Relaxed structures: P63/mmc Sr(10-10) on Pnma Sr3GeO(010)

5 cells of Sr(10-10) on 3 of Sr3GeO(010), with [0001] along [100]; the film is strained by +0.2% and +0.0% in the plane and +0.1% along its normal. The learned potential PET-MAD placed the film on the substrate, for up to three pairs of terminations. DFT then relaxed up to 6 Å on each side of the interface, with the rest of the substrate held and the rest of the film rigid, and the same atoms of each slab alone.

The interface (Ge30O30Sr130), relaxed in r2SCAN+rVV10:
190
Lattice="7.1166 0 0 0 21.3845 0 0 0 53.76" pbc="T T F"
O 3.639 3.915 7.234
O 3.639 11.043 7.234
O 3.639 18.171 7.234
Sr 5.51 5 7.432
Sr 5.51 12.128 7.432
Sr 5.51 19.256 7.432
Sr 2.041 5.384 7.475
Sr 2.041 12.512 7.475
Sr 2.041 19.64 7.475
Sr 3.467 2.792 9.261
Sr 3.467 9.92 9.261
Sr 3.467 17.048 9.261
Sr 7.018 0.613 9.537
Ge 3.856 6.902 9.547
Sr 7.018 7.742 9.537
Ge 3.856 14.03 9.547
Sr 7.018 14.87 9.537
Ge 3.856 21.158 9.547
Ge 0.242 3.669 9.588
Ge 0.242 10.797 9.588
Ge 0.242 17.925 9.588
Sr 5.536 5.107 11.683
Sr 2.006 5.509 11.669
Sr 5.536 12.235 11.683
Sr 2.006 12.637 11.669
Sr 5.536 19.363 11.683
Sr 2.006 19.765 11.669
O 0.027 0.052 12.005
O 0.027 7.18 12.005
O 0.027 14.308 12.005
O 3.579 3.509 12.077
O 3.579 10.637 12.077
O 3.579 17.766 12.077
Sr 5.129 1.579 12.363
Sr 1.606 1.997 12.367
Sr 5.129 8.707 12.363
Sr 1.606 9.125 12.367
Sr 5.129 15.835 12.363
Sr 1.606 16.253 12.367
Ge 3.441 0.027 14.561
Ge 6.999 3.537 14.561
Sr 3.603 3.969 14.561
Sr 0.045 6.723 14.561
Ge 3.441 7.155 14.561
Ge 6.999 10.665 14.561
Sr 3.603 11.097 14.561
Sr 0.045 13.851 14.561
Ge 3.441 14.283 14.561
Ge 6.999 17.794 14.561
Sr 3.603 18.226 14.561
Sr 0.045 20.979 14.561
Sr 5.167 1.61 16.784
Sr 1.608 1.954 16.784
Sr 5.167 8.738 16.784
Sr 1.608 9.082 16.784
Sr 5.167 15.866 16.784
Sr 1.608 16.211 16.784
O 0 0 17.078
O 3.558 3.564 17.078
O 0 7.128 17.078
O 3.558 10.692 17.078
O 0 14.256 17.078
O 3.558 17.82 17.078
Sr 5.508 5.174 17.373
Sr 1.95 5.518 17.373
Sr 5.508 12.302 17.373
Sr 1.95 12.646 17.373
Sr 5.508 19.43 17.373
Sr 1.95 19.775 17.373
Sr 7.072 0.405 19.595
Sr 3.513 3.159 19.595
Ge 0.117 3.591 19.595
Ge 3.675 7.101 19.595
Sr 7.072 7.533 19.595
Sr 3.513 10.287 19.595
Ge 0.117 10.719 19.595
Ge 3.675 14.229 19.595
Sr 7.072 14.661 19.595
Sr 3.513 17.415 19.595
Ge 0.117 17.847 19.595
Ge 3.675 21.358 19.595
Sr 5.508 5.174 21.818
Sr 1.95 5.518 21.818
Sr 5.508 12.302 21.818
Sr 1.95 12.646 21.818
Sr 5.508 19.43 21.818
Sr 1.95 19.775 21.818
O 0 0 22.113
O 3.558 3.564 22.113
O 0 7.128 22.113
O 3.558 10.692 22.113
O 0 14.256 22.113
O 3.558 17.82 22.113
Sr 5.167 1.61 22.407
Sr 1.608 1.954 22.407
Sr 5.167 8.738 22.407
Sr 1.608 9.082 22.407
Sr 5.167 15.866 22.407
Sr 1.608 16.211 22.407
Ge 3.441 0.027 24.63
Ge 6.999 3.537 24.63
Sr 3.603 3.969 24.63
Sr 0.045 6.723 24.63
Ge 3.441 7.155 24.63
Ge 6.999 10.665 24.63
Sr 3.603 11.097 24.63
Sr 0.045 13.851 24.63
Ge 3.441 14.283 24.63
Ge 6.999 17.794 24.63
Sr 3.603 18.226 24.63
Sr 0.045 20.979 24.63
Sr 5.23 1.661 26.811
Sr 1.598 1.968 26.802
Sr 5.226 8.778 26.779
Sr 1.593 9.09 26.788
Sr 5.233 15.901 26.804
Sr 1.599 16.209 26.792
O 3.561 10.648 27.111
O 0.01 0.035 27.202
O 3.563 3.508 27.169
O 0.004 7.17 27.193
O 0.006 14.284 27.197
O 3.568 17.778 27.15
Sr 5.465 5.237 27.482
Sr 1.93 5.519 27.496
Sr 5.461 12.347 27.466
Sr 1.93 12.622 27.486
Sr 5.482 19.491 27.464
Sr 1.94 19.785 27.482
Ge 0.148 3.589 29.444
Ge 0.154 17.832 29.428
Ge 0.134 10.755 29.458
Sr 3.52 9.942 29.593
Sr 3.513 17.187 29.585
Sr 3.506 2.894 29.657
Sr 7.078 0.572 29.828
Ge 3.715 6.825 29.809
Sr 7.067 7.737 29.826
Ge 3.699 14 29.787
Sr 7.096 14.774 29.819
Ge 3.715 21.124 29.84
Sr 5.49 4.84 31.702
Sr 1.849 5.002 31.713
Sr 5.501 19.018 31.722
Sr 1.852 19.205 31.716
Sr 5.439 11.887 31.801
Sr 1.861 11.96 31.838
O 3.625 10.492 31.901
O 3.612 17.663 32.216
O 3.62 3.513 32.325
Sr 3.612 15.319 32.648
Sr 3.674 1.172 32.999
Sr 3.66 8.562 33.167
Sr 3.649 4.485 34.673
Sr 3.607 18.119 34.661
Sr 0.062 15.505 35.165
Sr 0.09 6.912 35.306
Sr 0.1 2.663 35.45
Sr 0.064 20.006 35.533
Sr 0.089 11.207 35.578
Sr 3.64 15.393 37.721
Sr 3.648 6.987 37.846
Sr 3.65 11.153 37.777
Sr 3.656 2.525 37.999
Sr 3.643 19.829 38.12
Sr 0.09 0.511 39.178
Sr 0.09 4.788 39.178
Sr 0.09 9.065 39.178
Sr 0.09 13.341 39.178
Sr 0.09 17.618 39.178
Sr 3.648 0.511 41.648
Sr 3.648 4.788 41.648
Sr 3.648 9.065 41.648
Sr 3.648 13.341 41.648
Sr 3.648 17.618 41.648
Sr 0.096 2.651 42.891
Sr 0.096 6.928 42.891
Sr 0.096 11.205 42.891
Sr 0.096 15.482 42.891
Sr 0.096 19.759 42.891
Sr 3.651 2.644 45.338
Sr 3.651 6.921 45.338
Sr 3.651 11.197 45.338
Sr 3.651 15.474 45.338
Sr 3.651 19.751 45.338
Sr 0.092 0.506 46.527
Sr 0.092 4.783 46.527
Sr 0.092 9.06 46.527
Sr 0.092 13.337 46.527
Sr 0.092 17.614 46.527

The strained slab of P63/mmc Sr(10-10) alone (Sr40), relaxed in r2SCAN+rVV10:
40
Lattice="7.1166 0 0 0 21.3845 0 0 0 25.6" pbc="T T F"
Sr 3.656 0.479 6.701
Sr 3.656 4.756 6.701
Sr 3.656 9.033 6.701
Sr 3.656 13.31 6.701
Sr 3.656 17.587 6.701
Sr 0.098 2.619 7.871
Sr 0.098 6.896 7.871
Sr 0.098 11.173 7.871
Sr 0.098 15.45 7.871
Sr 0.098 19.727 7.871
Sr 3.655 2.621 10.313
Sr 3.655 6.898 10.313
Sr 3.655 11.175 10.313
Sr 3.655 15.452 10.313
Sr 3.655 19.729 10.313
Sr 0.095 0.485 11.55
Sr 0.095 4.762 11.55
Sr 0.095 9.039 11.55
Sr 0.095 13.316 11.55
Sr 0.095 17.593 11.55
Sr 3.653 0.485 14.021
Sr 3.653 4.762 14.021
Sr 3.653 9.039 14.021
Sr 3.653 13.316 14.021
Sr 3.653 17.593 14.021
Sr 0.101 2.626 15.264
Sr 0.101 6.903 15.264
Sr 0.101 11.18 15.264
Sr 0.101 15.457 15.264
Sr 0.101 19.733 15.264
Sr 3.656 2.618 17.711
Sr 3.656 6.895 17.711
Sr 3.656 11.172 17.711
Sr 3.656 15.449 17.711
Sr 3.656 19.726 17.711
Sr 0.097 0.481 18.899
Sr 0.097 4.758 18.899
Sr 0.097 9.034 18.899
Sr 0.097 13.311 18.899
Sr 0.097 17.588 18.899
